Relaxed point defects in Zr2TcAl3 (P63/mmc)

Each is one defect in a periodic cell, named by the atoms that it adds and removes. Nearby atoms may have rearranged, and its site needn't be the most stable one. Unless it was free, the lattice is the bulk crystal's, which may come from another functional.

One Zr vacancy (Al24Tc8Zr15), relaxed in r2SCAN:
47
Lattice="-5.2797 0 8.6448 -5.2797 0 -8.6448 5.2797 -9.1447 0" pbc="T T T"
Al -1.327 -8.442 -6.481
Al -2.693 -6.077 -6.491
Al -3.968 -3.807 -6.435
Al -5.28 -1.532 -6.426
Zr 0 -6.105 -4.859
Zr -2.621 -1.511 -4.77
Tc 0 -9.094 -4.317
Tc -2.598 -4.6 -4.338
Zr -2.645 -7.603 -3.861
Zr -5.28 -3.072 -3.849
Al -3.941 -5.326 -2.166
Al -1.322 -5.336 -2.182
Al 1.322 -5.336 -2.182
Al -2.641 -3.061 -2.192
Al -6.588 -0.754 -2.161
Al -3.971 -0.754 -2.161
Al -1.313 -0.754 -2.18
Al 0 -7.628 -2.146
Zr 0 -3.049 -0.491
Zr -2.771 -7.546 -0.431
Zr 2.771 -7.546 -0.431
Zr -5.28 -3.192 -0.434
Tc -2.557 -4.518 0
Tc 2.557 -4.518 0
Tc 0 -0.097 0.002
Tc -5.28 -0.014 -0.002
Zr 0 -6.121 0.446
Zr -7.901 -1.513 0.455
Zr -2.658 -1.513 0.455
Al -1.311 -8.391 2.148
Al 1.311 -8.391 2.148
Al -5.28 -1.515 2.149
Al -3.953 -8.442 2.164
Al -2.587 -6.077 2.154
Al -6.646 -3.78 2.153
Al -3.914 -3.78 2.153
Al -1.312 -3.807 2.21
Zr 0 -6.124 3.873
Zr -2.659 -1.511 3.875
Tc -2.682 -4.6 4.307
Tc -5.28 -0.004 4.307
Zr -2.635 -7.603 4.784
Zr -5.28 -3.066 4.757
Al 0 -7.639 6.486
Al -1.339 -5.326 6.479
Al -2.639 -3.061 6.453
Al -3.967 -0.754 6.465

One Tc vacancy (Al24Tc7Zr16, net moment 3.7 μB), relaxed in r2SCAN:
47
Lattice="-5.2797 0 8.6448 -5.2797 0 -8.6448 5.2797 -9.1447 0" pbc="T T T"
Al -1.325 -8.38 -6.496
Al -2.638 -6.091 -6.474
Al -3.954 -3.813 -6.491
Al -5.28 -1.524 -6.517
Zr 0 -6.124 -4.806
Zr -2.668 -1.516 -4.826
Tc -5.28 -0.012 -4.352
Tc -2.664 -4.572 -4.322
Zr -5.28 -3.055 -3.864
Zr -2.668 -7.629 -3.818
Al 0 -7.631 -2.177
Al -3.954 -5.332 -2.154
Al -1.324 -5.327 -2.172
Al 1.324 -5.327 -2.172
Al -2.638 -3.054 -2.171
Al -6.591 -0.758 -2.177
Al -3.969 -0.758 -2.177
Al -1.325 -0.765 -2.149
Zr -2.59 -7.601 -0.453
Zr 2.59 -7.601 -0.453
Zr -5.28 -3.05 -0.476
Zr 0 -3.096 -0.468
Tc -2.64 -4.572 0
Tc 2.64 -4.572 0
Tc -5.28 0 0
Zr 0 -6.094 0.476
Zr -5.28 -6.049 0.468
Zr -7.869 -1.544 0.453
Zr -2.69 -1.544 0.453
Al -3.954 -8.38 2.149
Al -1.311 -8.387 2.177
Al 1.311 -8.387 2.177
Al -2.642 -6.091 2.171
Al -6.604 -3.818 2.172
Al -3.955 -3.818 2.172
Al -1.326 -3.813 2.154
Al -5.28 -1.514 2.177
Zr -2.612 -1.516 3.818
Zr 0 -6.089 3.864
Tc -2.615 -4.572 4.322
Tc 0 -9.133 4.352
Zr -2.612 -7.629 4.826
Zr -5.28 -3.021 4.806
Al 0 -7.621 6.517
Al -1.326 -5.332 6.491
Al -2.642 -3.054 6.474
Al -3.954 -0.765 6.496

One Al vacancy (Al23Tc8Zr16, net moment 2.1 μB), relaxed in r2SCAN:
47
Lattice="-5.2797 0 8.6448 -5.2797 0 -8.6448 5.2797 -9.1447 0" pbc="T T T"
Al -1.313 -8.401 -6.484
Al -2.64 -6.082 -6.484
Al -3.946 -3.804 -6.484
Al -5.282 -1.519 -6.484
Zr -0.04 -6.088 -4.773
Zr -2.64 -1.498 -4.788
Tc 0.019 -9.132 -4.327
Tc -2.64 -4.554 -4.313
Zr -2.64 -7.623 -3.862
Zr -5.261 -3.06 -3.871
Al 0 -7.63 -2.161
Al -3.952 -5.335 -2.15
Al -1.328 -5.335 -2.15
Al 1.328 -5.335 -2.172
Al -6.59 -0.762 -2.177
Al -2.64 -3.075 -2.132
Al -3.969 -0.762 -2.145
Al -1.31 -0.762 -2.145
Zr -2.64 -7.601 -0.477
Zr 2.64 -7.623 -0.46
Zr -5.298 -3.06 -0.451
Zr 0.019 -3.06 -0.451
Tc -5.26 -9.132 0.005
Tc -0.019 -9.132 0.005
Tc -7.92 -4.554 -0.01
Tc -2.64 -4.635 0.034
Zr -5.32 -6.088 0.451
Zr 0.04 -6.088 0.451
Zr -7.92 -1.498 0.465
Zr -2.64 -1.536 0.47
Al 1.313 -8.401 2.161
Al -3.947 -8.348 2.161
Al -1.332 -8.348 2.161
Al -3.942 -3.904 2.161
Al -1.337 -3.904 2.161
Al -6.613 -3.804 2.161
Al -5.277 -1.519 2.161
Zr 0.04 -6.088 3.872
Zr -2.64 -1.536 3.853
Tc -0.019 -9.132 4.317
Tc -2.64 -4.635 4.289
Zr -2.64 -7.601 4.8
Zr -5.298 -3.06 4.774
Al 0 -7.63 6.484
Al -1.328 -5.335 6.472
Al -2.64 -3.075 6.454
Al -3.969 -0.762 6.467
